Relaxed surfaces of PtNiSn2 (P-3m1)

Miller indices refer to the conventional cell with roughly a = 4.1 Å, c = 5.3 Å. A slab's termination, or an adsorbate's site, needn't be the most stable one. Unless it was free, the lattice is the bulk crystal's, which may come from another functional.

A (10-10) slab (3 Ni, 3 Pt and 6 Sn atoms), relaxed in RPBE:
12
Lattice="4.1301 0 0 0 5.3244 0 0 0 23.818" pbc="T T F"
Sn 0 3.894 7.272
Ni 2.065 2.633 8.396
Pt 2.065 5.315 8.382
Sn 0 1.413 9.512
Sn 2.065 3.904 10.712
Pt 0 0 11.909
Ni 0 2.662 11.909
Sn 2.065 1.42 13.106
Sn 0 3.911 14.306
Pt 2.065 0.009 15.436
Ni 2.065 2.692 15.422
Sn 0 1.431 16.546

A (10-10) slab with C added as an adsorbate (1 C, 6 Ni, 6 Pt and 12 Sn atoms), relaxed in RPBE with the first 16 atoms held:
25
Lattice="4.1301 5.3244 0 -4.1301 5.3244 0 0 0 23.818" pbc="T T F"
Sn 0 3.894 6.022
Sn 0 9.218 6.022
Pt -2.065 5.315 7.132
Pt 2.065 5.315 7.132
Ni -2.065 7.957 7.146
Ni 2.065 7.957 7.146
Sn 0 1.413 8.262
Sn 0 6.738 8.262
Sn -2.065 3.904 9.462
Sn 2.065 3.904 9.462
Pt 0 0 10.659
Ni 0 2.662 10.659
Pt 0 5.324 10.659
Ni 0 7.987 10.659
Sn -2.065 6.745 11.856
Sn 2.065 6.745 11.856
Sn 0 4.021 12.986
Sn 0 9.122 13.118
Pt -2.063 5.296 14.187
Pt 2.063 5.296 14.187
Ni -1.768 2.603 14.322
Ni 1.768 2.603 14.322
C 0 2.557 14.786
Sn 0 6.762 15.279
Sn 0 0.599 15.918

A (10-10) slab with C added as an adsorbate (1 C, 6 Ni, 6 Pt and 12 Sn atoms), relaxed in RPBE with the first 16 atoms held:
25
Lattice="4.1301 5.3244 0 -4.1301 5.3244 0 0 0 23.818" pbc="T T F"
Sn 0 3.894 6.022
Sn 0 9.218 6.022
Pt -2.065 5.315 7.132
Pt 2.065 5.315 7.132
Ni -2.065 7.957 7.146
Ni 2.065 7.957 7.146
Sn 0 1.413 8.262
Sn 0 6.738 8.262
Sn -2.065 3.904 9.462
Sn 2.065 3.904 9.462
Pt 0 0 10.659
Ni 0 2.662 10.659
Pt 0 5.324 10.659
Ni 0 7.987 10.659
Sn -2.065 6.745 11.856
Sn 2.065 6.745 11.856
Sn 0.004 3.929 13.079
Sn -0.004 9.254 13.079
Ni -2.065 2.691 14.179
Ni 2.065 2.723 14.155
Pt -2.065 5.299 14.188
Pt 2.065 5.372 14.188
C -2.065 6.807 15.512
Sn -0.16 1.542 15.701
Sn 0.16 6.866 15.701

A (10-10) slab (6 Ni, 6 Pt and 12 Sn atoms), relaxed in RPBE with the first 16 atoms held:
24
Lattice="4.1301 5.3244 0 -4.1301 5.3244 0 0 0 23.818" pbc="T T F"
Sn 0 3.894 6.022
Sn 0 9.218 6.022
Pt -2.065 5.315 7.132
Pt 2.065 5.315 7.132
Ni -2.065 7.957 7.146
Ni 2.065 7.957 7.146
Sn 0 1.413 8.262
Sn 0 6.738 8.262
Sn -2.065 3.904 9.462
Sn 2.065 3.904 9.462
Pt 0 0 10.659
Ni 0 2.662 10.659
Pt 0 5.324 10.659
Ni 0 7.987 10.659
Sn -2.065 6.745 11.856
Sn 2.065 6.745 11.856
Sn 0 3.918 13.064
Sn 0 9.244 13.064
Ni -2.067 2.698 14.17
Ni 2.067 2.698 14.17
Pt -2.065 5.344 14.19
Pt 2.065 5.344 14.19
Sn 0 1.444 15.306
Sn 0 6.764 15.312

A (10-10) slab with CH3 added as an adsorbate (1 C, 3 H, 6 Ni, 6 Pt and 12 Sn atoms), relaxed in RPBE with the first 16 atoms held:
28
Lattice="4.1301 5.3244 0 -4.1301 5.3244 0 0 0 23.818" pbc="T T F"
Sn 0 3.894 6.022
Sn 0 9.218 6.022
Pt -2.065 5.315 7.132
Pt 2.065 5.315 7.132
Ni -2.065 7.957 7.146
Ni 2.065 7.957 7.146
Sn 0 1.413 8.262
Sn 0 6.738 8.262
Sn -2.065 3.904 9.462
Sn 2.065 3.904 9.462
Pt 0 0 10.659
Ni 0 2.662 10.659
Pt 0 5.324 10.659
Ni 0 7.987 10.659
Sn -2.065 6.745 11.856
Sn 2.065 6.745 11.856
Sn -0.001 3.945 13.094
Sn -0.001 9.214 13.079
Ni -2.061 2.688 14.163
Ni 2.059 2.688 14.165
Pt -2.08 5.337 14.193
Pt 2.078 5.338 14.192
Sn 0 1.442 15.294
Sn -0.001 6.751 15.316
C -0.019 1.478 17.507
H -0.571 2.365 17.84
H 1.012 1.511 17.879
H 3.608 5.896 17.864
